Relaxed point defects in SrGaTaO5 (C2/c)

Each is one defect in a periodic cell, named by the atoms that it adds and removes. Nearby atoms may have rearranged, and its site needn't be the most stable one. Unless it was free, the lattice is the bulk crystal's, which may come from another functional.

O in place of one Ta atom (Ga10O51Sr10Ta9, charge -6, atomic moments summing to 0.9 μB), loosely relaxed in r2SCAN:
80
Lattice="6.5251 4.6195 -6.8097 7.2991 4.6195 6.8667 10.3682 -4.6195 0.0428" pbc="T T T"
Sr 9.12 3.254 -5.474
O 16.061 0.614 -4.967
Ga 12.64 1.678 -4.998
O 11.431 2.736 -4.089
O 4.606 2.734 -4.008
O 13.47 0.569 -3.769
O 9.939 5.129 -3.824
Ta 8.471 0.008 -3.373
Ta 15.404 -0.004 -3.431
Ta 11.802 4.606 -3.396
O 10.328 -0.529 -2.873
O 6.836 4.043 -2.793
O 13.638 4.045 -2.825
O 12.127 6.39 -2.746
O 15.737 1.872 -2.595
O 8.832 1.782 -2.549
Sr 11.254 1.521 -1.759
Sr 18.079 1.538 -1.701
Ga 14.589 2.963 -1.676
O 11.155 3.928 -1.655
Ga 11.16 -1.714 -1.632
O 7.682 -0.609 -1.643
Ga 7.639 2.857 -1.647
O 18.086 4.008 -1.602
O 14.726 -0.565 -1.513
Ga 21.535 3.012 -1.522
Sr 4.005 1.597 -1.363
Sr 14.36 6.486 -1.408
O 10.008 6.302 -0.822
O 5.046 -0.584 -0.689
O 17.012 6.4 -0.661
O 9.898 -2.286 -0.568
O 12.183 -0.503 -0.626
O 6.483 1.83 -0.64
O 13.509 1.943 -0.569
O 15.441 4.137 -0.556
O 8.513 4.027 -0.517
Ta 6.827 -0.064 -0.015
O 21.307 4.113 -0.015
Ta 10.37 4.582 0
Ta 13.928 0.085 0.086
Ta 17.248 4.636 0.065
O 2.414 0.815 0.326
O 8.561 0.55 0.725
O 10.682 2.681 0.683
O 17.658 2.743 0.744
O 12.139 5.145 0.67
O 7.181 -1.861 0.776
O 15.723 0.614 0.751
O 18.951 5.156 0.849
O 14.313 7.091 0.845
O 14.295 -1.635 0.991
Sr 9.639 -1.645 1.674
O 5.926 0.55 1.666
Sr 20.025 3.077 1.728
O 9.602 5.227 1.676
Ga 13.104 -2.832 1.809
O 13.011 0.657 1.776
Ga 9.565 1.689 1.77
O 16.426 5.189 1.772
Ga 13.072 6.331 1.833
Ga 16.619 1.743 1.881
Sr 6.153 3.076 1.882
Sr 12.932 3.099 1.945
O 11.906 -1.843 2.806
O 8.449 2.787 2.751
O 10.471 0.53 2.865
O 15.417 2.741 2.854
O 17.523 0.549 2.972
O 13.941 5.13 2.991
O 11.057 4.097 3.444
Ta 9.028 4.616 3.447
Ta 12.331 0.039 3.5
O 14.102 -0.579 3.97
O 12.582 1.839 4.212
O 19.587 1.862 4.169
Ga 11.285 3.023 4.987
O 9.33 3.807 5.117
O 6.284 3.914 5.3
Sr 15.25 1.43 5.392

Sr in place of one O atom (Ga10O49Sr11Ta10, charge +2), loosely relaxed in r2SCAN:
80
Lattice="6.5251 4.6195 -6.8097 7.2991 4.6195 6.8667 10.3682 -4.6195 0.0428" pbc="T T T"
Sr 9.282 3.01 -5.265
Ga 12.635 1.717 -5.129
O 16.202 0.66 -5.003
O 10.156 5.204 -4.276
O 11.534 2.749 -4.052
O 4.631 2.768 -4.06
O 13.554 0.545 -4
Ta 15.302 -0.042 -3.447
Ta 8.395 0.07 -3.371
Ta 11.914 4.6 -3.394
O 10.221 -0.516 -2.841
O 6.839 4.261 -2.779
O 8.758 1.936 -2.747
O 13.58 4.063 -2.678
O 12.183 6.454 -2.626
Sr 8.829 5.88 -2.514
Ga 14.68 2.698 -2.025
O 10.837 4.172 -1.766
Ga 11.083 -1.719 -1.736
Sr 4.239 1.582 -1.716
Sr 11.089 1.624 -1.685
Ga 7.641 2.944 -1.678
O 7.698 -0.509 -1.635
O 14.81 -0.349 -1.583
O 18.056 3.713 -1.629
Sr 14.571 6.087 -1.631
Ga 21.551 2.958 -1.511
O 9.991 -2.766 -0.676
Sr 16.856 1.224 -0.747
O 6.527 1.893 -0.662
O 13.474 1.859 -0.674
O 15.547 3.857 -0.665
O 16.895 6.364 -0.662
O 11.999 -0.549 -0.62
O 8.438 4.211 -0.554
O 5.084 -0.569 -0.546
O 10.059 6.53 -0.505
O 22.325 4.158 -0.397
Ta 6.897 0.05 0.035
Ta 17.223 4.516 0.042
Ta 13.699 0.083 0.074
Ta 10.344 4.624 0.117
O 1.833 0.519 0.413
O 14.227 -1.814 0.55
O 8.722 0.589 0.6
O 19.035 5.148 0.648
O 7.255 -1.83 0.717
O 10.672 2.769 0.718
O 12.153 5.138 0.659
O 14.15 7.403 0.776
O 15.475 0.605 0.983
O 17.544 2.761 1.01
Ga 13.067 -2.856 1.454
Sr 9.653 -1.509 1.557
O 16.359 5.143 1.706
O 6.205 0.613 1.776
O 12.912 0.555 1.769
Ga 9.558 1.714 1.79
Sr 13.037 3.026 1.784
Sr 19.887 3.035 1.806
O 9.508 5.16 1.77
Ga 13.063 6.314 1.762
Sr 5.997 3.061 1.917
Ga 16.428 1.765 2.119
O 11.951 -1.853 2.558
O 8.425 2.758 2.792
O 10.405 0.52 2.946
O 15.233 2.8 2.976
O 13.842 5.182 2.967
O 17.327 0.534 3.098
Ta 12.207 -0.066 3.52
Ta 8.804 4.58 3.516
O 14.038 -0.669 4.069
O 10.602 4.042 4.097
O 12.587 1.756 4.205
O 19.558 1.842 4.185
Ga 11.499 2.869 5.201
O 7.988 3.952 5.184
Sr 14.878 1.605 5.266
Ta 17.655 0.008 6.896

Sr in place of one O atom (Ga10O49Sr11Ta10, charge +4), loosely relaxed in r2SCAN:
80
Lattice="6.5251 4.6195 -6.8097 7.2991 4.6195 6.8667 10.3682 -4.6195 0.0428" pbc="T T T"
Ga 12.667 1.708 -5.142
Sr 9.281 3.039 -5.122
O 16.209 0.628 -4.98
O 13.633 0.481 -4.125
O 11.591 2.78 -4.078
O 10.107 5.231 -3.917
Ta 15.296 -0.334 -3.585
Ta 11.983 4.631 -3.429
O 10.231 -0.58 -2.82
O 8.731 1.87 -2.738
O 13.722 4.056 -2.651
O 6.71 4.259 -2.681
O 12.352 6.484 -2.714
Sr 18.86 1.424 -2.107
Sr 14.903 6.172 -2.049
Ga 11.137 -1.757 -1.737
O 7.648 -0.625 -1.674
O 14.575 -0.281 -1.748
Sr 11.054 1.532 -1.716
Ga 7.601 2.907 -1.715
O 17.701 3.79 -1.696
Sr 4.177 1.545 -1.619
O 11.384 3.991 -1.588
Ga 11.301 7.485 -1.608
Sr 15.774 2.056 -1.325
Ga 13.375 3.816 -0.821
O 10.05 -2.824 -0.697
O 6.514 1.867 -0.666
O 8.699 4.017 -0.665
O 11.965 -0.571 -0.552
O 16.888 6.461 -0.593
O 5.07 -0.53 -0.48
O 13.379 1.969 -0.479
O 22.443 4.082 -0.454
O 10.262 6.385 -0.53
O 15.23 4.226 -0.389
Ta 6.926 -0.005 -0.01
Ta 13.687 0.053 0.118
Ta 10.378 4.504 0.085
Ta 17.165 4.637 0.1
O 1.889 0.533 0.533
O 8.747 0.581 0.5
O 12.483 4.871 0.51
O 18.985 5.154 0.646
O 7.287 -1.855 0.686
O 14.18 -1.799 0.664
O 15.545 0.602 0.667
O 10.795 2.695 0.727
O 17.466 2.731 0.679
O 14.229 7.405 0.804
Sr 9.743 -1.508 1.389
Ga 2.723 1.735 1.633
Ga 13.223 6.156 1.645
Ga 9.591 1.695 1.682
Sr 19.822 2.984 1.695
Sr 6.154 3.081 1.678
O 6.261 0.587 1.766
O 9.815 5.155 1.778
O 16.467 5.174 1.801
O 12.999 0.498 1.86
Ga 16.447 1.727 1.851
Sr 12.845 2.962 2.227
O 8.492 2.833 2.623
O 11.878 -1.882 2.665
O 11.944 7.165 2.657
O 17.48 0.577 2.838
O 10.403 0.568 2.909
O 15.308 2.722 2.873
O 13.882 5.114 2.974
Ta 8.871 4.619 3.447
Ta 15.718 4.592 3.498
Ta 12.174 -0.089 3.571
O 19.612 1.857 4.134
O 10.674 3.979 4.052
O 13.88 -0.782 4.266
O 12.592 1.69 4.351
O 8.108 4.012 5.134
Sr 14.958 1.504 5.243
Ga 11.527 2.895 5.282
Ta 7.377 4.579 6.846

Sr in place of one O atom (Ga10O49Sr11Ta10, charge -2), loosely relaxed in r2SCAN:
80
Lattice="6.5251 4.6195 -6.8097 7.2991 4.6195 6.8667 10.3682 -4.6195 0.0428" pbc="T T T"
O 15.838 0.383 -5.283
Sr 9.341 2.957 -5.252
Ga 13.007 1.62 -4.859
O 10.15 5.191 -4.254
O 11.651 2.761 -4.078
O 4.568 2.918 -4.042
Ta 8.398 0.05 -3.399
O 12.933 0.167 -3.38
Ta 14.977 0.357 -3.449
Ta 11.895 4.592 -3.402
O 16.651 1.225 -3.094
O 10.147 -0.733 -2.833
O 12.204 6.485 -2.757
O 8.944 1.759 -2.713
Sr 8.648 5.807 -2.578
O 13.465 4.177 -2.436
Ga 7.527 2.976 -1.966
Sr 11.239 1.487 -1.853
Ga 14.47 2.699 -1.948
Sr 4.434 1.742 -1.822
O 10.789 4.132 -1.794
Ga 11.179 -1.768 -1.72
O 7.595 -0.531 -1.72
Ga 21.501 2.889 -1.651
O 18.167 3.741 -1.604
Sr 14.641 6.076 -1.579
O 14.86 -0.22 -1.461
O 10.075 -2.796 -0.663
Sr 16.746 1.283 -0.75
O 15.66 3.823 -0.721
O 22.452 4.098 -0.748
O 12.049 -0.596 -0.569
O 6.671 1.872 -0.587
O 16.986 6.373 -0.639
O 10.026 6.517 -0.608
O 5.006 -0.43 -0.537
O 13.416 1.901 -0.456
O 8.382 4.297 -0.496
Ta 6.923 -0.004 0.016
Ta 13.78 9.175 0.042
Ta 13.742 0.079 0.125
Ta 17.357 4.51 0.073
Ta 10.246 4.591 0.057
O 7.179 -1.879 0.505
O 14.292 -1.864 0.546
O 8.771 0.412 0.644
O 1.743 0.46 0.629
O 10.625 2.741 0.682
O 12.044 5.192 0.733
O 14.157 7.292 0.697
O 19.084 5.121 0.792
O 17.563 2.734 1.034
O 15.509 0.525 1.079
Ga 2.747 1.747 1.396
Sr 9.642 -1.714 1.649
Ga 9.581 1.625 1.75
O 16.358 5.114 1.669
O 6.273 0.537 1.796
O 12.913 0.642 1.813
Sr 6.171 3.005 1.783
O 9.5 5.151 1.774
Ga 12.961 6.435 1.809
Sr 19.889 2.982 1.885
Sr 12.919 3.097 1.863
Ga 16.463 1.727 2.163
O 12.041 -1.785 2.494
O 8.493 2.702 2.785
O 15.188 2.759 2.9
O 10.398 0.48 2.975
O 13.86 5.266 2.954
O 17.403 0.518 3.149
Ta 12.24 -0.051 3.505
Ta 8.901 4.532 3.534
O 14.063 -0.628 3.989
O 10.77 4.012 3.951
O 12.624 1.767 4.253
O 19.665 1.76 4.259
Sr 14.963 1.592 5.202
Ga 11.559 2.922 5.224
O 8.235 3.894 5.211

Sr in place of one O atom (Ga10O49Sr11Ta10, charge +3, atomic moments summing to 0.5 μB), loosely relaxed in r2SCAN:
80
Lattice="6.5251 4.6195 -6.8097 7.2991 4.6195 6.8667 10.3682 -4.6195 0.0428" pbc="T T T"
O 16.203 0.532 -5.09
Ga 12.635 1.708 -5.145
Sr 9.239 3.035 -5.11
O 4.689 2.606 -4.178
O 13.572 0.487 -4.118
O 11.566 2.785 -4.086
O 10.084 5.23 -3.914
Ta 15.289 -0.174 -3.544
Ta 11.962 4.634 -3.43
O 10.245 -0.593 -2.811
O 8.771 1.844 -2.715
O 6.742 4.176 -2.701
O 12.336 6.49 -2.741
O 13.695 4.085 -2.626
Sr 18.776 1.398 -2.126
Sr 14.895 6.189 -2.033
Ga 11.14 -1.762 -1.71
O 7.649 -0.623 -1.68
O 14.561 -0.265 -1.688
Sr 11.085 1.52 -1.717
Sr 4.229 1.593 -1.691
Ga 7.615 2.878 -1.719
O 17.713 3.8 -1.684
O 11.364 3.987 -1.592
Ga 11.268 7.473 -1.636
Sr 15.759 2.082 -1.267
Ga 13.374 3.84 -0.798
O 10.046 -2.822 -0.685
O 8.684 4.004 -0.65
O 6.538 1.857 -0.644
O 10.225 6.377 -0.565
O 16.899 6.473 -0.59
O 11.977 -0.565 -0.549
O 5.073 -0.506 -0.501
O 22.448 4.071 -0.524
O 13.37 1.996 -0.427
O 15.229 4.272 -0.366
Ta 6.932 -0.018 -0.013
Ta 13.696 0.045 0.125
Ta 10.367 4.503 0.076
Ta 17.179 4.643 0.094
O 1.895 0.51 0.518
O 8.751 0.529 0.532
O 12.462 4.89 0.515
O 19.003 5.15 0.614
O 7.257 -1.876 0.669
O 14.186 -1.808 0.667
O 15.545 0.588 0.715
O 10.784 2.691 0.726
O 17.486 2.746 0.707
O 14.238 7.355 0.715
Sr 9.652 -1.6 1.536
Ga 2.714 1.726 1.612
Ga 9.599 1.671 1.684
Sr 19.877 2.998 1.702
Sr 6.166 3.072 1.679
Ga 13.187 6.208 1.663
O 6.251 0.569 1.766
O 9.823 5.173 1.767
O 16.515 5.179 1.816
O 12.988 0.515 1.872
Ga 16.47 1.725 1.861
Sr 12.854 2.974 2.219
O 11.889 -1.875 2.648
O 8.507 2.828 2.614
O 17.495 0.567 2.837
O 10.387 0.56 2.934
O 15.32 2.717 2.878
O 13.923 5.122 2.936
Ta 8.89 4.621 3.44
Ta 15.737 4.588 3.492
Ta 12.174 -0.084 3.559
O 10.706 3.993 4.025
O 19.615 1.856 4.145
O 13.879 -0.766 4.247
O 12.591 1.702 4.345
O 8.136 4.003 5.1
Sr 14.959 1.503 5.236
Ga 11.53 2.909 5.276
Ta 7.373 4.561 6.822

Sr in place of one O atom (Ga10O49Sr11Ta10, charge +5, atomic moments summing to 0.9 μB), loosely relaxed in r2SCAN:
80
Lattice="6.5251 4.6195 -6.8097 7.2991 4.6195 6.8667 10.3682 -4.6195 0.0428" pbc="T T T"
Ga 12.682 1.729 -5.112
Sr 9.289 3.037 -5.128
O 16.235 0.633 -4.975
O 13.648 0.487 -4.102
O 11.596 2.784 -4.06
O 10.12 5.235 -3.916
Ta 15.32 -0.339 -3.626
Ta 11.98 4.643 -3.417
O 10.22 -0.575 -2.839
O 8.72 1.862 -2.758
O 12.356 6.483 -2.7
O 13.745 4.05 -2.625
O 6.67 4.254 -2.631
Sr 18.857 1.428 -2.096
Sr 14.906 6.187 -2.052
Ga 11.141 -1.756 -1.762
O 14.588 -0.259 -1.767
O 7.632 -0.635 -1.674
Sr 11.033 1.528 -1.708
Ga 7.607 2.885 -1.703
O 17.661 3.796 -1.697
Sr 4.166 1.543 -1.61
O 11.384 3.987 -1.589
Ga 11.301 7.488 -1.595
Sr 15.746 2.064 -1.348
Ga 13.337 3.812 -0.815
O 10.066 -2.82 -0.707
O 6.508 1.858 -0.661
O 8.7 4.009 -0.677
O 12.002 -0.567 -0.6
O 16.901 6.453 -0.587
O 5.067 -0.533 -0.462
O 13.375 1.973 -0.46
O 10.259 6.383 -0.526
O 22.449 4.088 -0.446
O 15.215 4.249 -0.37
Ta 6.921 -0.008 0.003
Ta 10.374 4.501 0.081
Ta 17.225 4.642 0.096
Ta 13.679 0.069 0.156
O 1.897 0.533 0.536
O 8.753 0.579 0.478
O 12.476 4.87 0.511
O 15.549 0.599 0.641
O 7.295 -1.861 0.693
O 14.179 -1.785 0.673
O 10.791 2.693 0.722
O 17.465 2.731 0.665
O 18.993 5.158 0.692
O 14.239 7.408 0.793
Sr 9.749 -1.506 1.38
Ga 2.726 1.738 1.636
Ga 13.23 6.158 1.627
Ga 9.584 1.692 1.672
Sr 19.831 2.97 1.703
Sr 6.157 3.08 1.677
O 6.286 0.581 1.785
Ga 16.448 1.726 1.838
O 16.413 5.139 1.763
O 9.822 5.152 1.775
O 13 0.507 1.875
Sr 12.812 2.973 2.246
O 8.493 2.833 2.617
O 11.95 7.163 2.631
O 11.881 -1.879 2.67
O 17.482 0.578 2.825
O 10.407 0.569 2.898
O 15.299 2.713 2.862
O 13.875 5.114 2.964
Ta 8.876 4.62 3.428
Ta 15.687 4.573 3.511
Ta 12.164 -0.087 3.577
O 19.617 1.858 4.116
O 10.674 3.978 4.055
O 13.856 -0.791 4.293
O 12.587 1.682 4.366
O 8.113 4.011 5.123
Sr 14.965 1.498 5.239
Ga 11.529 2.902 5.287
Ta 7.397 4.577 6.817

Sr in place of one O atom (Ga10O49Sr11Ta10, charge -1, atomic moments summing to 0.7 μB), loosely relaxed in r2SCAN:
80
Lattice="6.5251 4.6195 -6.8097 7.2991 4.6195 6.8667 10.3682 -4.6195 0.0428" pbc="T T T"
O 15.816 0.483 -5.284
Sr 9.206 2.976 -5.22
Ga 12.619 1.678 -5.102
O 10.141 5.188 -4.28
O 11.489 2.764 -4.097
O 4.593 2.88 -4.027
O 13.227 0.503 -3.82
Ta 8.43 0.037 -3.365
Ta 15.192 0.296 -3.392
Ta 11.873 4.588 -3.406
O 16.871 1.066 -3.05
O 10.257 -0.659 -2.892
O 8.93 1.746 -2.653
O 12.181 6.461 -2.727
O 13.463 4.091 -2.516
Sr 8.764 5.862 -2.532
Ga 14.553 2.677 -1.996
Ga 7.519 2.957 -1.947
Sr 11.199 1.557 -1.761
Sr 4.424 1.69 -1.804
O 10.803 4.156 -1.775
Ga 11.145 -1.765 -1.725
O 7.701 -0.579 -1.642
Ga 21.506 2.895 -1.614
O 18.089 3.723 -1.626
Sr 14.556 6.078 -1.587
O 14.858 -0.28 -1.471
O 10.025 -2.773 -0.69
Sr 16.821 1.225 -0.707
O 15.579 3.843 -0.7
O 22.408 4.114 -0.693
O 12.059 -0.575 -0.627
O 16.908 6.374 -0.642
O 5.097 -0.54 -0.539
O 6.656 1.835 -0.535
O 13.451 1.882 -0.53
O 8.413 4.269 -0.506
O 10.054 6.53 -0.536
Ta 6.954 0.012 0.038
Ta 17.25 4.497 0.034
Ta 13.747 0.069 0.112
Ta 10.27 4.592 0.097
Ta 24.122 4.589 0.081
O 14.282 -1.868 0.55
O 1.726 0.487 0.581
O 19.061 5.117 0.61
O 7.241 -1.912 0.715
O 8.793 0.427 0.652
O 10.652 2.735 0.695
O 12.09 5.159 0.734
O 14.125 7.328 0.724
O 17.547 2.753 1.03
O 15.496 0.538 1.078
Ga 2.727 1.749 1.393
Sr 9.666 -1.683 1.662
O 16.377 5.115 1.697
O 6.271 0.533 1.811
O 12.899 0.627 1.793
Ga 9.587 1.642 1.772
Sr 6.139 3.007 1.817
Sr 12.989 3.072 1.832
O 9.516 5.163 1.787
Ga 12.977 6.399 1.832
Sr 19.923 3.019 1.859
Ga 16.463 1.732 2.17
O 12.035 -1.784 2.493
O 8.489 2.717 2.79
O 10.385 0.48 2.985
O 15.217 2.746 2.966
O 13.896 5.234 2.975
O 17.4 0.511 3.129
Ta 12.219 -0.058 3.497
Ta 8.886 4.548 3.549
O 14.031 -0.659 4.024
O 10.74 4.038 4.017
O 12.598 1.759 4.236
O 19.654 1.793 4.243
Ga 11.523 2.884 5.228
O 8.166 3.904 5.2
Sr 14.89 1.572 5.26

Sr in place of one Ga atom (Ga9O50Sr11Ta10, charge -1), relaxed in r2SCAN:
80
Lattice="6.5251 4.6195 -6.8097 7.2991 4.6195 6.8667 10.3682 -4.6195 0.0428" pbc="T T T"
Ta 16.884 0.033 -6.735
Sr 9.305 3.073 -5.189
Ga 12.701 1.687 -5.061
O 16.077 0.557 -5.03
O 4.612 2.76 -4.052
O 11.588 2.77 -4.074
O 10.226 5.177 -4.14
O 13.534 0.545 -3.871
Ta 8.413 0.035 -3.393
Ta 11.968 4.64 -3.424
Ta 15.355 -0.016 -3.305
O 10.185 -0.55 -2.759
O 6.802 4.065 -2.767
O 15.755 1.839 -2.655
O 8.806 1.867 -2.71
O 13.736 4.074 -2.745
O 12.243 6.454 -2.652
O 7.456 -0.63 -1.835
Sr 11.194 1.613 -1.773
O 11.038 4.132 -1.807
Ga 11.111 -1.705 -1.661
Sr 4.207 1.537 -1.664
Ga 7.681 2.883 -1.655
Ga 14.644 2.907 -1.664
O 14.609 -0.598 -1.61
Sr 18.054 1.541 -1.578
Ga 21.471 2.909 -1.626
O 18.247 3.997 -1.519
Sr 14.52 6.224 -1.529
O 6.555 1.821 -0.66
O 13.513 1.85 -0.669
O 9.995 -2.743 -0.619
O 12.004 -0.509 -0.582
O 16.939 6.427 -0.641
O 9.983 6.514 -0.633
O 5.018 -0.582 -0.509
O 8.601 3.989 -0.498
O 15.503 4.047 -0.512
O 22.412 4.063 -0.525
Ta 6.947 -0.059 -0.023
Ta 10.454 4.625 -0.01
Ta 13.781 0.023 0.062
Ta 17.316 4.604 0.077
O 8.787 0.209 0.269
O 11.083 2.891 0.447
O 12.231 5.325 0.533
O 1.777 0.595 0.647
O 7.252 -1.937 0.663
O 14.149 -1.834 0.717
O 15.583 0.56 0.717
O 17.653 2.729 0.752
O 19.081 5.116 0.768
O 14.233 7.431 0.782
O 6.343 0.613 1.735
O 12.933 0.585 1.738
Sr 9.535 1.821 1.701
Sr 13.152 3.108 1.675
O 9.606 5.065 1.744
Ga 13.06 -2.876 1.766
Sr 9.594 -1.631 1.752
Ga 16.498 1.755 1.778
Sr 19.968 2.994 1.814
O 16.51 5.201 1.766
Ga 13.063 6.413 1.758
Sr 5.951 3.116 1.918
O 15.36 2.806 2.747
O 13.922 5.213 2.832
O 11.953 -1.927 2.853
O 17.343 0.699 3.011
O 10.427 0.258 3.135
O 8.1 2.906 3.052
Ta 12.249 -0.032 3.492
Ta 8.768 4.624 3.488
O 14.192 -0.577 3.946
O 10.615 3.994 3.989
O 12.646 1.831 4.131
O 19.568 1.901 4.195
Sr 15.038 1.552 5.068
Ga 11.533 2.889 5.156
O 8.183 4.125 5.287

Sr in place of one Ta atom (Ga10O50Sr11Ta9, charge -3), loosely relaxed in r2SCAN:
80
Lattice="6.5251 4.6195 -6.8097 7.2991 4.6195 6.8667 10.3682 -4.6195 0.0428" pbc="T T T"
Sr 9.253 3.078 -5.191
Ga 12.694 1.713 -4.992
O 15.915 0.801 -4.861
O 4.655 2.769 -4.09
O 11.531 2.792 -4.053
O 13.42 0.52 -3.789
O 10.076 5.204 -3.824
Ta 8.448 0 -3.385
Ta 11.897 4.647 -3.351
Ta 15.331 -0.007 -3.338
O 10.281 -0.47 -2.85
O 6.799 4.058 -2.815
O 13.721 4.063 -2.772
O 8.795 1.856 -2.707
O 12.284 6.489 -2.665
O 15.714 1.809 -2.486
Ga 11.106 -1.671 -1.698
O 7.677 -0.569 -1.669
Sr 11.191 1.562 -1.729
Ga 7.622 2.855 -1.699
Ga 21.427 2.883 -1.652
O 11.186 4.001 -1.663
O 14.611 -0.635 -1.558
Sr 18.001 1.521 -1.635
Ga 14.585 2.908 -1.609
O 18.11 4.023 -1.624
Sr 14.554 6.136 -1.523
Sr 3.994 1.52 -1.411
O 9.93 6.323 -0.814
O 9.827 -2.41 -0.695
O 6.476 1.833 -0.671
O 16.947 6.446 -0.687
O 5.112 -0.624 -0.594
O 12.077 -0.524 -0.574
O 13.439 1.911 -0.575
O 8.523 3.976 -0.542
O 15.515 4.048 -0.497
O 21.863 3.999 -0.316
Sr 0.004 0.002 -0.002
Ta 6.882 -0.012 0.016
Ta 10.338 4.575 0.028
Ta 13.858 0.046 0.067
Ta 17.314 4.633 0.079
O 2.336 0.62 0.413
O 8.679 0.571 0.595
O 15.674 0.646 0.636
O 10.757 2.709 0.669
O 12.122 5.146 0.666
O 19.085 5.244 0.687
O 7.246 -1.826 0.783
O 17.72 2.788 0.767
O 14.368 7.035 0.796
O 14.266 -1.702 0.911
Sr 20.202 3.1 1.506
Sr 9.633 -1.517 1.63
O 6.081 0.598 1.717
Ga 2.77 1.738 1.749
Ga 9.611 1.712 1.703
Sr 6.195 3.099 1.729
O 9.588 5.255 1.655
O 13.011 0.62 1.759
Ga 16.573 1.767 1.794
Sr 13.007 3.059 1.821
O 16.52 5.189 1.765
Ga 13.089 6.292 1.795
O 8.482 2.813 2.575
O 11.911 -1.869 2.76
O 15.4 2.765 2.802
O 10.476 0.558 2.865
O 17.397 0.563 2.908
O 13.914 5.09 2.945
Ta 12.299 -0.025 3.445
Ta 8.862 4.624 3.434
O 14.117 -0.584 3.923
O 10.773 4.101 3.887
O 12.663 1.828 4.148
O 19.537 1.849 4.189
O 8.272 3.814 4.952
Ga 11.499 2.907 5.088
Sr 14.941 1.541 5.291

Sr in place of one Ta atom (Ga10O50Sr11Ta9, charge -2, atomic moments summing to 0.8 μB), loosely relaxed in r2SCAN:
80
Lattice="6.5251 4.6195 -6.8097 7.2991 4.6195 6.8667 10.3682 -4.6195 0.0428" pbc="T T T"
Sr 9.265 3.069 -5.157
Ga 12.697 1.699 -5.007
O 15.887 0.788 -4.885
O 4.644 2.765 -4.08
O 11.538 2.789 -4.067
O 10.089 5.194 -3.869
O 13.409 0.515 -3.785
Ta 8.448 0 -3.386
Ta 11.915 4.633 -3.363
Ta 15.326 0.003 -3.339
O 10.276 -0.479 -2.837
O 13.728 4.049 -2.785
O 6.795 4.063 -2.824
O 8.799 1.857 -2.716
O 12.29 6.484 -2.676
O 15.708 1.827 -2.511
Ga 11.143 -1.657 -1.708
O 7.671 -0.577 -1.675
Sr 11.198 1.567 -1.731
Ga 21.425 2.85 -1.669
Ga 7.629 2.861 -1.71
O 11.175 4.015 -1.678
O 14.609 -0.618 -1.56
Sr 17.98 1.524 -1.604
Ga 14.586 2.91 -1.597
O 18.087 4.02 -1.624
Sr 14.609 6.137 -1.625
Sr 4.042 1.542 -1.469
O 9.923 6.338 -0.797
O 9.859 -2.418 -0.685
O 6.492 1.83 -0.682
O 16.952 6.458 -0.665
O 5.094 -0.598 -0.577
O 12.079 -0.521 -0.568
O 13.443 1.913 -0.563
O 8.518 3.98 -0.543
O 15.506 4.067 -0.499
O 21.898 3.984 -0.332
Sr 0.003 0.002 -0.003
Ta 6.885 -0.013 0.015
Ta 10.333 4.57 0.022
Ta 13.862 0.051 0.074
Ta 17.31 4.633 0.08
O 2.299 0.636 0.428
O 8.689 0.551 0.595
O 15.678 0.641 0.637
O 10.753 2.708 0.658
O 12.118 5.142 0.662
O 19.102 5.217 0.672
O 7.242 -1.838 0.76
O 17.704 2.79 0.777
O 14.334 7.042 0.783
O 14.273 -1.717 0.893
Sr 20.153 3.078 1.564
Sr 9.58 -1.518 1.727
O 6.107 0.601 1.719
Ga 9.61 1.71 1.69
Sr 6.216 3.097 1.7
O 9.588 5.239 1.656
O 13.021 0.606 1.775
Ga 2.772 1.771 1.765
Ga 16.567 1.76 1.804
Sr 12.998 3.053 1.825
O 16.525 5.197 1.77
Ga 13.051 6.278 1.805
O 8.488 2.794 2.603
O 11.905 -1.864 2.771
O 15.397 2.763 2.811
O 10.469 0.572 2.879
O 17.4 0.558 2.919
O 13.92 5.099 2.932
Ta 8.868 4.616 3.434
Ta 12.281 -0.012 3.458
O 10.784 4.104 3.882
O 14.106 -0.573 3.967
O 12.657 1.832 4.163
O 19.549 1.853 4.178
O 8.301 3.829 4.977
Ga 11.498 2.92 5.103
Sr 14.931 1.551 5.254
